Trigonal Sc3Bi2 from first principles

This crystal was derived from Ti3Bi2 (R-3m; itself a constructed crystal) by replacing Ti by Sc.

Structure relaxed by r2SCAN in our DFT code. Relaxed separately: the hybrid HSE06 (our DFT code), PBEsol (our DFT code) and the machine-learned potential PET-OMat-S.

Computing times, on virtual CPUs of a shared AMD EPYC server
Method | k-points | One run
r2SCAN (our DFT code) | 6×6×6 | 54 s on 1 CPU
PBEsol (our DFT code) | 6×6×6 | 40 s on 1 CPU
r2SCAN+rVV10 (our DFT code) | 6×6×6 | 42 s on 1 CPU
OFR2 (VASP) | 6×6×6 | not given
HSE06 (our DFT code) | 6×6×6 | 56 s on 8 CPUs
PET-OMat-S | n/a | under 1 s on 1 CPU
One run is the wall time to compute the 10-atom cell from scratch, at fixed geometry with those k-points, plus any analysis of its bands, orbitals and charges, which differs between methods.

HSE06 tends to make a metal's bands too wide and its moments too large, so a GGA is often nearer to measurement. The density of states is a broadened average over interpolated bands, and can be 20% or more from the value at the Fermi level itself.

Property | r2SCAN | HSE06 | PBEsol | PET-OMat-S
Formation energy (eV/atom) | −0.566 | −0.553 | −0.505 | −0.438
Volume per atom (Å³) | 27.15 | 27.05 | 26.08 | 27.23
Bulk modulus (GPa) | n/a | n/a | 53 | 50
Density of states at E_F (states/eV per atom) | 1.04 | 0.82 | 1.08 | n/a
Shear modulus (GPa) | n/a | n/a | 26 | 23
Debye temperature from elasticity (K) | n/a | n/a | 213 | 206
Highest phonon at Γ (cm⁻¹) | 258 | n/a | 256 | 246

It has no band gap in r2SCAN, and the states at the Fermi level are mainly Sc d. It has none in HSE06 either.

At 0 K, r2SCAN finds no imaginary vibration at the zone centre.

The crystal is trigonal (R-3m). Its primitive cell in fractional coordinates:
a, b, c = 6.593, 6.593, 8.156 Å; α, β, γ = 113.84°, 113.84°, 60°
Sc 0.397 0.8956 0.6897
Sc 0.603 0.1044 0.3103
Sc 0.397 0.397 0.6897
Sc 0.603 0.603 0.3103
Sc 0.8956 0.397 0.6897
Sc 0.1044 0.603 0.3103
Bi 0.1137 0.1137 0.3411
Bi 0.8863 0.8863 0.6589
Bi 0.3324 0.3324 0.9971
Bi 0.6676 0.6676 0.0029